Relaxed structures from a DFT study of interstitial C near the interface of SiO2 on the polar faces of 4H-SiC

They can include metastable forms and reference structures, such as a clean host or a free molecule. Learned potentials proposed many of the starting structures, and made any amorphous part.

A periodic cell (C92H8O63Si120, charge -1, net moment 1 μB), relaxed in r2SCAN:
283
Lattice="11.0972 0 0 -0.4268 11.089 0 -0.8096 0.6209 25.9901" pbc="T T T"
C 4.064 4.644 0.493
C 4.939 1.643 0.636
C 3.174 7.633 0.616
C 7.967 1.05 0.726
C 1.891 2.391 0.75
C 0.976 5.311 0.72
C 6.162 6.87 0.688
C 8.277 9.038 0.686
C 2.323 10.57 0.749
C 10.856 0.12 0.754
C 10.018 3.062 0.778
C 7.039 3.899 0.767
C 9.187 6.077 0.808
C 0.187 8.297 0.793
C 5.31 9.824 0.771
Si 3.632 2.907 1.224
Si 2.759 5.862 1.164
Si 6.603 2.184 1.339
Si 5.742 5.138 1.284
Si 7.857 7.331 1.342
Si 4.883 8.093 1.323
Si 1.9 8.827 1.333
Si 7.039 10.33 1.263
Si 1.464 0.67 1.37
Si 0.61 3.588 1.376
Si 8.743 4.327 1.385
Si -0.221 6.594 1.429
Si 9.986 9.508 1.366
Si 4.041 11.052 1.352
Si 9.639 1.374 1.486
C 2.759 5.851 3.119
C 1.475 0.677 3.249
C 6.603 2.16 3.226
C 3.628 2.907 3.153
C 5.736 5.119 3.185
C 7.882 7.327 3.225
C 4.886 8.079 3.207
C 1.912 8.812 3.22
C 10.005 9.529 3.248
C 7.041 10.32 3.184
C 4.044 11.044 3.23
C 9.609 1.397 3.321
C 0.625 3.618 3.253
C 8.742 4.365 3.256
C -0.215 6.58 3.281
Si 3.193 1.186 3.848
Si 5.319 3.395 3.838
Si 2.347 4.133 3.817
Si 4.458 6.347 3.82
Si 1.503 7.079 3.846
Si 6.6 8.579 3.833
Si 6.18 0.439 3.857
Si 0.217 1.904 3.915
Si 8.306 2.642 3.888
Si 10.452 4.852 3.889
Si 7.445 5.603 3.852
Si 9.588 7.812 3.883
Si 3.616 9.314 3.856
Si 0.626 10.034 3.87
Si 8.734 10.761 3.893
C 6.182 0.43 5.749
C 3.194 1.18 5.747
C 5.324 3.389 5.737
C 2.349 4.131 5.727
C 7.452 5.603 5.744
C 4.467 6.348 5.724
C 1.501 7.079 5.74
C 6.602 8.573 5.732
C 3.62 9.31 5.747
C 0.209 1.905 5.786
C 8.307 2.642 5.768
C 10.45 4.857 5.766
C 9.593 7.815 5.763
C 0.631 10.036 5.76
C 8.734 10.768 5.773
Si 1.491 0.675 6.394
Si 9.589 1.409 6.394
Si 6.598 2.152 6.387
Si 3.623 2.9 6.38
Si 0.644 3.635 6.386
Si 8.737 4.37 6.383
Si 5.744 5.115 6.371
Si 2.773 5.851 6.378
Si -0.211 6.585 6.376
Si 7.877 7.333 6.371
Si 4.897 8.073 6.369
Si 1.919 8.805 6.38
Si 10.019 9.541 6.392
Si 7.026 10.288 6.395
Si 4.048 11.034 6.384
C 7.877 7.336 8.247
C 1.49 0.676 8.274
C 9.588 1.411 8.266
C 6.597 2.146 8.272
C 3.627 2.894 8.27
C 0.647 3.635 8.263
C 8.742 4.368 8.257
C 5.748 5.114 8.256
C 2.774 5.849 8.268
C -0.208 6.589 8.251
C 4.9 8.071 8.26
C 1.922 8.806 8.262
C 10.02 9.548 8.268
C 7.026 10.29 8.28
C 4.049 11.029 8.274
Si 7.886 0.927 8.925
Si 4.895 1.661 8.937
Si 1.924 2.406 8.911
Si 10.035 3.13 8.891
Si 7.025 3.873 8.888
Si 4.048 4.615 8.918
Si 1.068 5.356 8.907
Si 9.169 6.107 8.865
Si 6.176 6.838 8.901
Si 3.201 7.574 8.912
Si 0.21 8.317 8.889
Si 8.309 9.055 8.905
Si 5.321 9.792 8.921
Si 2.345 10.532 8.905
Si -0.653 11.277 8.904
C 9.169 6.109 10.722
C 7.889 0.928 10.826
C 1.927 2.409 10.797
C 10.046 3.123 10.765
C 7.027 3.864 10.756
C 4.053 4.614 10.815
C 1.071 5.355 10.801
C 6.176 6.837 10.793
C 3.205 7.577 10.813
C 0.211 8.32 10.762
C 8.308 9.056 10.791
C 5.321 9.79 10.822
C 2.343 10.532 10.786
C -0.656 11.285 10.786
C 4.893 1.656 10.852
Si 8.755 4.371 11.315
Si 1.486 0.682 11.395
Si 0.636 3.626 11.441
Si 5.781 5.101 11.42
Si 2.779 5.85 11.448
Si -0.233 6.588 11.376
Si 7.891 7.312 11.409
Si 1.91 8.812 11.409
Si 10.027 9.553 11.39
Si 7.032 10.288 11.447
Si 9.598 1.427 11.468
Si 6.613 2.162 11.471
Si 3.613 2.902 11.487
Si 4.912 8.067 11.471
Si 4.033 11.005 11.476
C 8.777 4.361 13.101
C 1.488 0.681 13.246
C -0.236 6.596 13.233
C 0.641 3.613 13.339
C 5.806 5.089 13.283
C 2.793 5.867 13.349
C 7.902 7.302 13.282
C 1.897 8.816 13.282
C 10.03 9.558 13.257
C 7.024 10.29 13.335
C 9.601 1.427 13.41
C 6.607 2.154 13.373
C 3.602 2.913 13.434
C 4.923 8.06 13.413
C 4.021 10.978 13.394
Si 9.609 7.819 13.841
Si 10.407 4.865 13.87
Si 7.581 5.513 13.942
Si 4.551 6.3 13.935
Si 1.44 7.097 13.872
Si 0.626 10.056 13.876
Si 8.746 10.77 13.928
Si 6.159 0.43 13.971
Si 3.168 1.149 13.95
Si 0.238 1.887 13.965
Si 8.34 2.763 13.981
Si 5.35 3.41 13.971
Si 2.284 4.185 14.017
Si 6.669 8.541 13.964
Si 3.562 9.223 14.036
H 1.25 7.155 15.315
O 9.545 7.949 15.477
O 0.665 10.228 15.522
O 6.014 0.442 15.588
O 2.956 1.023 15.58
O 0.45 1.689 15.617
O 5.362 3.598 15.611
O 2.018 4.455 15.633
O 4.75 6.163 15.571
O 6.983 8.566 15.601
O 8.742 10.51 15.561
C 8.455 3.498 15.698
C 8.111 4.812 15.673
O 3.317 8.935 15.656
Si 8.484 9.002 16.131
Si 1.517 0.568 16.208
Si 5.129 4.905 16.543
H 8.208 5.449 16.547
H 10.234 1.904 16.947
Si 2.342 5.121 17.08
O 2.356 6.741 17.077
Si 3.023 8.224 17.104
Si 6.072 0.73 17.167
O 3.816 4.582 17.444
O 7.222 1.781 17.469
O 4.702 1.411 17.743
O 6.165 5.3 17.718
O 8.713 8.951 17.706
O 1.624 0.426 17.811
O 9.929 1.59 17.81
O 4.463 8.109 17.819
O 5.919 10.37 17.854
O 2.045 9.107 18.053
Si 8.536 2.232 18.284
O 1.427 4.573 18.302
O 8.643 3.819 18.624
Si 5.48 9.035 18.649
O 8.871 6.512 18.787
Si 1.432 10.332 18.919
Si 8.324 8.024 18.967
Si 4.451 2.2 19.141
O 6.715 8.087 19.068
O 2.888 2.585 19.311
Si 5.771 5.03 19.299
O 5.384 3.467 19.427
Si 1.792 3.715 19.64
Si 8.595 5.109 19.567
O 0.01 10.027 19.619
O 8.231 1.468 19.724
H 4.713 5.907 19.793
O 4.76 9.514 20.004
O 0.419 3.057 20.195
O 7.106 5.252 20.196
O 2.438 10.664 20.172
O 4.905 1.148 20.28
O 8.968 8.664 20.294
O 9.694 4.936 20.741
Si 3.994 10.754 20.671
Si 10.057 9.735 20.81
O 2.371 4.661 20.86
Si 8.655 1.202 21.233
Si -0.599 3.653 21.32
O 9.269 11.041 21.344
O 9.456 2.518 21.769
O 1.039 6.722 21.751
O -0.245 9.049 22.053
O 7.318 0.931 22.152
Si 1.619 5.261 22.168
O 4.478 10.677 22.223
O 0.369 4.25 22.51
Si 0.184 7.669 22.744
Si 5.609 11.53 23.031
O 9.959 6.831 23.207
O 2.522 5.514 23.494
O 5.225 1.58 23.821
O 1.139 7.946 24.034
O 8.836 4.478 24.099
O 4.112 3.712 24.216
O 9.786 2.052 24.323
O 5.076 6.001 24.299
O 3.936 8.191 24.26
O 6.678 8.256 24.271
O 2.398 10.132 24.332
O 8.711 10.392 24.327
O 6.162 10.662 24.271
O 0.005 11.243 24.328
O 2.624 1.597 24.361
Si 9.595 5.896 24.465
Si 3.673 5.187 24.591
Si 4.082 2.214 24.739
Si 5.322 7.522 24.81
Si 2.442 8.574 24.756
Si 7.313 9.688 24.819
Si 1.505 11.332 24.898
Si 9.639 11.639 24.878
Si 8.807 3.137 25.04
O 7.455 2.151 25.317
O -0.088 5.682 25.278
O 8.551 6.777 25.351
H 0.999 3.024 25.645
H 6.262 4.507 25.663
H -0.642 8.87 25.688
H 4.472 10.457 25.668

A periodic cell (C92H8O63Si120, charge -1, net moment 1 μB), relaxed in r2SCAN:
283
Lattice="11.0972 0 0 -0.4268 11.089 0 -0.8096 0.6209 25.9901" pbc="T T T"
C 4.055 4.651 0.495
C 4.939 1.648 0.627
C 3.161 7.639 0.617
C 7.96 1.06 0.73
C 0.964 5.318 0.722
C 6.151 6.877 0.69
C 8.267 9.05 0.678
C 2.317 10.577 0.749
C 10.849 0.128 0.75
C 1.883 2.397 0.75
C 10.01 3.068 0.779
C 7.029 3.906 0.773
C 9.176 6.085 0.808
C 0.177 8.304 0.797
C 5.306 9.829 0.765
Si 3.627 2.911 1.217
Si 2.748 5.867 1.165
Si 6.595 2.19 1.342
Si 5.732 5.144 1.285
Si 7.846 7.341 1.338
Si 4.872 8.099 1.321
Si 1.89 8.833 1.333
Si 7.032 10.338 1.262
Si 4.035 11.059 1.345
Si 1.455 0.675 1.369
Si 0.601 3.594 1.376
Si 8.734 4.333 1.385
Si -0.232 6.601 1.431
Si 9.975 9.517 1.361
Si 9.633 1.381 1.486
C 2.745 5.852 3.124
C 6.591 2.163 3.232
C 3.617 2.908 3.154
C 5.724 5.122 3.19
C 7.87 7.331 3.226
C 4.873 8.082 3.209
C 1.9 8.815 3.224
C 9.992 9.532 3.249
C 7.03 10.323 3.188
C 4.034 11.046 3.229
C 1.463 0.679 3.252
C 9.597 1.4 3.324
C 0.613 3.62 3.258
C 8.731 4.367 3.261
C -0.229 6.581 3.286
Si 3.181 1.187 3.847
Si 5.306 3.396 3.84
Si 2.334 4.132 3.819
Si 4.445 6.349 3.822
Si 1.489 7.081 3.849
Si 6.588 8.58 3.834
Si 6.167 0.441 3.858
Si 0.205 1.906 3.918
Si 8.294 2.643 3.892
Si 10.439 4.853 3.894
Si 7.433 5.605 3.854
Si 9.575 7.814 3.885
Si 3.602 9.316 3.857
Si 0.613 10.036 3.871
Si 8.722 10.764 3.896
C 3.179 1.176 5.749
C 5.308 3.386 5.743
C 2.332 4.127 5.736
C 4.45 6.344 5.73
C 1.482 7.076 5.748
C 6.588 8.569 5.738
C 6.166 0.428 5.754
C 0.194 1.903 5.795
C 8.292 2.64 5.777
C 10.434 4.854 5.777
C 7.438 5.6 5.751
C 9.578 7.812 5.769
C 3.603 9.308 5.752
C 0.616 10.034 5.764
C 8.721 10.766 5.78
Si 1.476 0.672 6.399
Si 9.575 1.408 6.404
Si 6.582 2.149 6.393
Si 3.607 2.894 6.385
Si 0.626 3.631 6.398
Si 8.721 4.366 6.393
Si 5.729 5.11 6.375
Si 2.754 5.847 6.382
Si -0.23 6.581 6.386
Si 7.864 7.328 6.378
Si 4.88 8.07 6.369
Si 1.9 8.802 6.385
Si 10.006 9.538 6.398
Si 7.011 10.285 6.396
Si 4.032 11.032 6.387
C 1.474 0.67 8.283
C 9.573 1.406 8.282
C 6.58 2.14 8.282
C 3.607 2.883 8.278
C 0.624 3.626 8.283
C 8.722 4.359 8.273
C 5.729 5.104 8.265
C 2.749 5.842 8.274
C -0.233 6.578 8.268
C 7.864 7.326 8.259
C 4.88 8.065 8.259
C 1.898 8.796 8.272
C 10.007 9.538 8.277
C 7.009 10.285 8.283
C 4.031 11.024 8.281
Si 7.868 0.92 8.933
Si 4.88 1.655 8.948
Si 1.904 2.398 8.925
Si 10.012 3.126 8.918
Si 7.009 3.863 8.902
Si 4.022 4.606 8.915
Si 1.044 5.348 8.924
Si 9.149 6.09 8.891
Si 6.155 6.834 8.896
Si 3.181 7.566 8.913
Si 0.189 8.299 8.908
Si 8.293 9.051 8.903
Si 5.304 9.785 8.919
Si 2.326 10.522 8.91
Si -0.668 11.268 8.912
C 7.873 0.919 10.835
C 1.905 2.397 10.819
C 10.014 3.118 10.807
C 7.006 3.853 10.779
C 4.017 4.601 10.807
C 1.041 5.34 10.824
C 9.141 6.082 10.764
C 6.151 6.832 10.782
C 3.183 7.564 10.814
C 0.184 8.286 10.793
C 8.291 9.053 10.785
C 5.303 9.78 10.816
C 2.323 10.515 10.79
C -0.669 11.268 10.793
C 4.881 1.648 10.873
Si 1.47 0.664 11.405
Si 8.714 4.351 11.391
Si 5.739 5.095 11.388
Si -0.263 6.553 11.434
Si 7.865 7.317 11.39
Si 1.889 8.794 11.418
Si 10.009 9.536 11.4
Si 7.011 10.279 11.444
Si 9.585 1.406 11.48
Si 6.607 2.149 11.502
Si 3.596 2.893 11.5
Si 0.614 3.613 11.471
Si 2.751 5.84 11.453
Si 4.888 8.06 11.464
Si 4.015 10.99 11.474
C 8.7 4.34 13.217
C 5.733 5.089 13.233
C 1.481 0.657 13.252
C -0.283 6.525 13.326
C 7.87 7.33 13.252
C 1.874 8.789 13.288
C 10.014 9.531 13.267
C 7.005 10.284 13.327
C 9.602 1.396 13.405
C 6.617 2.142 13.431
C 0.606 3.601 13.372
C 2.758 5.855 13.352
C 4.898 8.055 13.4
C 4.007 10.96 13.379
C 3.592 2.905 13.457
Si 7.455 5.586 13.842
Si 3.165 1.127 13.948
Si 4.506 6.303 13.918
Si 1.412 7.075 13.901
Si 9.577 7.799 13.863
Si 0.614 10.031 13.883
Si 8.731 10.75 13.922
Si 6.136 0.404 13.983
Si 0.236 1.857 13.985
Si 5.352 3.408 13.967
Si 2.26 4.175 14.031
Si 10.33 4.78 14
Si 6.635 8.55 13.962
Si 3.542 9.211 14.035
Si 8.37 2.704 14.1
H 1.266 7.156 15.347
O 4.735 6.17 15.546
O 9.493 7.938 15.493
O 0.68 10.183 15.53
O 2.994 0.974 15.576
O 0.501 1.632 15.624
O 5.517 3.647 15.589
O 2.001 4.463 15.644
O 6.949 8.577 15.593
O 8.721 10.51 15.553
O 5.535 11.429 15.589
C 9.852 4.218 15.747
O 3.318 8.924 15.653
C 8.969 3.186 15.883
Si 8.445 9.012 16.14
Si 1.566 0.514 16.212
Si 5.184 4.937 16.515
H 10.367 4.58 16.637
H 10.488 1.651 17.011
Si 2.39 5.115 17.087
O 2.398 6.732 17.084
Si 3.054 8.219 17.112
Si 6.097 0.704 17.155
O 7.246 1.768 17.324
O 3.874 4.565 17.396
O 4.732 1.398 17.728
O 6.257 5.314 17.652
O 8.686 8.995 17.709
O 10.033 1.468 17.842
O 4.504 8.108 17.801
O 1.247 11.492 17.813
Si 8.661 2.344 17.91
O 5.961 10.365 17.879
O 2.082 9.092 18.069
O 1.488 4.573 18.314
O 8.783 3.897 18.457
O 8.937 6.556 18.726
Si 5.509 9.027 18.66
Si 1.461 10.316 18.934
Si 8.342 8.035 18.96
Si 4.515 2.202 19.123
O 6.731 8.064 19.078
Si 5.878 5.017 19.242
O 2.964 2.616 19.322
O 5.468 3.462 19.358
O 8.256 1.655 19.548
Si 8.701 5.122 19.462
O 0.039 9.998 19.613
Si 1.851 3.723 19.661
H 4.817 5.893 19.736
O 4.764 9.5 20.002
O 7.217 5.226 20.122
O 0.495 3.033 20.205
O 2.46 10.67 20.182
O 4.945 1.143 20.26
O 8.979 8.662 20.292
O 9.796 4.95 20.641
Si 4.02 10.758 20.665
Si 10.041 9.772 20.783
O 2.393 4.703 20.871
Si 8.633 1.292 21.038
O 9.231 11.097 21.203
Si -0.567 3.653 21.278
O 9.461 2.546 21.714
O 1.028 6.762 21.755
O 7.314 0.986 22.026
O -0.287 9.096 22.061
Si 1.608 5.297 22.166
O 4.502 10.695 22.214
O 0.368 4.273 22.492
Si 0.155 7.709 22.736
Si 5.652 11.584 22.965
O 9.942 6.85 23.204
O 2.507 5.546 23.503
O 5.248 1.618 23.779
O 1.106 7.978 24.035
O 8.823 4.494 24.104
O 4.095 3.727 24.212
O 6.214 10.724 24.216
O 9.768 2.061 24.315
O 5.071 6.01 24.303
O 3.915 8.189 24.261
O 6.652 8.287 24.271
O 2.398 10.139 24.336
O 8.736 10.381 24.331
O 0.01 11.275 24.323
O 2.643 1.599 24.353
Si 9.583 5.913 24.461
Si 3.662 5.202 24.588
Si 4.101 2.222 24.716
Si 5.308 7.535 24.81
Si 2.422 8.581 24.754
Si 7.312 9.714 24.801
Si 1.508 11.345 24.894
Si 9.637 11.651 24.867
Si 8.796 3.147 25.035
O 7.442 2.168 25.323
O -0.102 5.696 25.28
O 8.537 6.792 25.351
H 0.989 3.029 25.645
H 6.251 4.514 25.668
H -0.653 8.873 25.692
H 4.472 10.463 25.66

A periodic cell (C92H8O63Si120), relaxed in r2SCAN:
283
Lattice="11.0972 0 0 -0.4268 11.089 0 -0.8096 0.6209 25.9901" pbc="T T T"
C 4.061 4.625 0.502
C 4.93 1.625 0.646
C 3.171 7.616 0.622
C 7.959 1.031 0.732
C 0.972 5.292 0.724
C 6.158 6.854 0.696
C 8.274 9.017 0.701
C 10.849 0.103 0.759
C 1.885 2.374 0.754
C 10.012 3.042 0.78
C 7.033 3.881 0.773
C 9.183 6.057 0.81
C 0.182 8.28 0.797
C 5.301 9.807 0.781
C 2.316 10.551 0.752
Si 3.625 2.89 1.23
Si 2.754 5.844 1.165
Si 6.595 2.166 1.343
Si 5.738 5.121 1.29
Si 7.853 7.311 1.348
Si 4.877 8.076 1.328
Si 1.895 8.809 1.335
Si 7.032 10.312 1.266
Si 1.458 0.653 1.372
Si 0.604 3.57 1.378
Si 8.737 4.308 1.386
Si -0.226 6.576 1.429
Si 9.982 9.491 1.372
Si 4.032 11.034 1.358
Si 9.632 1.356 1.49
C 2.75 5.836 3.122
C 6.595 2.145 3.231
C 3.619 2.893 3.159
C 5.729 5.105 3.191
C 7.876 7.311 3.231
C 4.878 8.064 3.213
C 1.905 8.798 3.224
C 7.034 10.306 3.189
C 4.034 11.029 3.236
C 1.467 0.663 3.253
C 9.601 1.383 3.326
C 0.617 3.603 3.258
C 8.735 4.35 3.26
C -0.222 6.565 3.284
C 9.999 9.515 3.254
Si 3.184 1.172 3.849
Si 5.31 3.381 3.837
Si 2.338 4.119 3.817
Si 4.449 6.334 3.819
Si 1.495 7.066 3.845
Si 6.592 8.564 3.833
Si 6.171 0.424 3.856
Si 0.209 1.89 3.915
Si 8.298 2.627 3.888
Si 10.444 4.838 3.889
Si 7.438 5.588 3.852
Si 9.581 7.798 3.884
Si 3.606 9.3 3.857
Si 0.619 10.02 3.871
Si 8.726 10.747 3.894
C 5.314 3.378 5.739
C 2.339 4.121 5.731
C 7.443 5.592 5.746
C 4.456 6.337 5.726
C 1.49 7.07 5.743
C 6.593 8.562 5.734
C 6.171 0.418 5.751
C 3.184 1.169 5.75
C 0.2 1.894 5.791
C 8.297 2.63 5.771
C 10.441 4.847 5.77
C 9.585 7.805 5.767
C 3.608 9.3 5.751
C 0.622 10.026 5.765
C 8.725 10.756 5.777
Si 1.482 0.665 6.395
Si 9.58 1.398 6.391
Si 6.587 2.139 6.381
Si 3.612 2.889 6.376
Si 0.635 3.625 6.385
Si 8.728 4.359 6.378
Si 5.733 5.105 6.363
Si 2.761 5.841 6.374
Si -0.22 6.575 6.373
Si 7.868 7.323 6.365
Si 4.885 8.064 6.364
Si 1.907 8.795 6.381
Si 10.012 9.531 6.392
Si 7.016 10.277 6.39
Si 4.037 11.024 6.382
C 7.868 7.33 8.246
C 1.48 0.669 8.281
C 9.579 1.402 8.269
C 6.585 2.136 8.269
C 3.613 2.884 8.271
C 0.635 3.627 8.269
C 8.731 4.36 8.257
C 5.733 5.107 8.253
C 2.759 5.843 8.269
C -0.219 6.582 8.254
C 4.886 8.067 8.258
C 1.907 8.798 8.271
C 10.013 9.54 8.274
C 7.014 10.284 8.28
C 4.036 11.022 8.278
Si 7.875 0.921 8.918
Si 4.883 1.654 8.932
Si 1.912 2.398 8.913
Si 10.025 3.121 8.885
Si 7.011 3.863 8.867
Si 4.029 4.607 8.902
Si 1.054 5.349 8.907
Si 9.16 6.102 8.853
Si 6.161 6.836 8.881
Si 3.188 7.568 8.908
Si 0.198 8.305 8.897
Si 8.299 9.054 8.893
Si 5.309 9.787 8.915
Si 2.333 10.524 8.908
Si -0.662 11.27 8.905
C 7.011 3.86 10.736
C 9.158 6.113 10.72
C 7.879 0.928 10.825
C 1.914 2.404 10.809
C 10.032 3.119 10.769
C 4.026 4.607 10.803
C 1.054 5.349 10.81
C 6.16 6.84 10.775
C 3.192 7.573 10.813
C 0.196 8.304 10.785
C 8.299 9.065 10.784
C 5.31 9.79 10.82
C 2.33 10.528 10.796
C -0.665 11.281 10.793
C 4.882 1.653 10.856
Si 8.737 4.375 11.273
Si 1.476 0.677 11.404
Si 0.627 3.621 11.444
Si 5.75 5.098 11.356
Si 2.763 5.85 11.445
Si -0.245 6.574 11.399
Si 7.877 7.328 11.359
Si 1.899 8.807 11.417
Si 10.017 9.552 11.394
Si 7.019 10.291 11.439
Si 9.589 1.423 11.466
Si 6.603 2.161 11.457
Si 3.603 2.898 11.488
Si 4.896 8.07 11.459
Si 4.022 11.002 11.477
C 8.746 4.385 13.071
C 5.751 5.093 13.232
C 1.479 0.68 13.259
C -0.258 6.555 13.289
C 7.884 7.335 13.25
C 1.884 8.81 13.291
C 10.018 9.557 13.264
C 7.017 10.298 13.328
C 9.592 1.44 13.419
C 6.609 2.169 13.371
C 0.628 3.615 13.351
C 2.778 5.869 13.35
C 4.91 8.067 13.402
C 4.018 10.982 13.402
C 3.598 2.918 13.451
Si 7.494 5.566 13.632
Si 9.604 7.817 13.848
Si 10.37 4.816 13.886
Si 4.522 6.32 13.923
Si 1.432 7.093 13.895
Si 0.619 10.053 13.886
Si 8.735 10.774 13.937
Si 6.158 0.434 13.968
Si 3.162 1.148 13.962
Si 0.233 1.884 13.988
Si 8.332 2.783 13.981
Si 5.35 3.409 13.956
Si 2.276 4.189 14.024
Si 6.642 8.564 13.961
Si 3.551 9.226 14.041
H 1.265 7.158 15.34
O 4.778 6.168 15.546
O 9.521 7.943 15.473
O 0.668 10.216 15.532
O 6.063 0.45 15.586
O 2.961 1.021 15.592
O 0.446 1.671 15.642
O 5.522 3.643 15.584
C 9.753 4.439 15.58
O 2.018 4.46 15.636
O 6.972 8.565 15.589
O 8.728 10.509 15.569
C 8.681 3.648 15.659
O 3.329 8.931 15.66
Si 8.471 8.997 16.137
Si 1.527 0.552 16.223
H 8.042 3.566 16.522
Si 5.173 4.922 16.522
H 10.377 1.897 17.144
Si 2.374 5.111 17.087
O 2.404 6.73 17.082
Si 3.054 8.219 17.115
Si 6.169 0.7 17.167
O 7.386 1.709 17.437
O 3.866 4.565 17.4
O 4.82 1.407 17.742
O 6.26 5.274 17.661
O 8.726 8.92 17.704
O 4.505 8.111 17.81
O 6.008 10.337 17.843
O 1.22 11.501 17.823
O 9.993 1.519 17.948
O 2.073 9.095 18.062
O 1.493 4.555 18.323
Si 8.583 2.084 18.457
Si 5.539 9.011 18.65
O 8.657 3.695 18.673
O 8.921 6.449 18.751
Si 1.465 10.32 18.936
Si 8.369 7.96 18.955
Si 4.527 2.185 19.141
O 6.756 8.035 19.063
O 2.966 2.571 19.291
Si 5.849 5.018 19.255
O 5.468 3.454 19.386
Si 8.658 5.053 19.55
O 0.047 10.019 19.642
Si 1.861 3.683 19.652
H 4.778 5.896 19.712
O 8.182 1.307 19.816
O 4.823 9.515 19.994
O 0.491 3.003 20.192
O 7.168 5.233 20.17
O 2.491 10.657 20.168
O 4.966 1.137 20.286
O 9.028 8.598 20.276
O 9.759 4.873 20.715
Si 4.045 10.743 20.674
Si -1.001 9.675 20.825
O 2.428 4.619 20.881
Si 8.683 1.115 21.328
Si -0.539 3.593 21.312
O 9.29 10.957 21.397
O 9.506 2.456 21.738
O 1.057 6.665 21.753
O -0.202 8.993 22.057
Si 1.651 5.215 22.179
O 4.51 10.652 22.226
O 7.355 0.9 22.25
O 0.41 4.189 22.51
Si 0.208 7.611 22.753
Si 5.612 11.497 23.08
O 9.97 6.786 23.203
O 2.533 5.486 23.51
O 5.213 1.547 23.842
O 1.154 7.895 24.044
O 8.832 4.452 24.097
O 4.124 3.689 24.228
O 9.768 2.025 24.318
O 5.081 5.981 24.31
O 3.942 8.177 24.267
O 6.686 8.228 24.279
O 2.384 10.107 24.33
O 8.7 10.37 24.335
O 6.141 10.624 24.322
O -0.004 11.224 24.331
O 2.615 1.578 24.367
Si 9.592 5.867 24.47
Si 3.683 5.163 24.607
Si 4.072 2.193 24.753
Si 5.324 7.503 24.818
Si 2.445 8.551 24.762
Si 7.314 9.656 24.839
Si 1.496 11.31 24.9
Si 9.63 11.617 24.885
Si 8.797 3.114 25.043
O 7.445 2.131 25.323
O -0.091 5.652 25.284
O 8.553 6.755 25.353
H 0.994 3.008 25.649
H 6.255 4.49 25.668
H -0.649 8.854 25.691
H 4.46 10.438 25.679
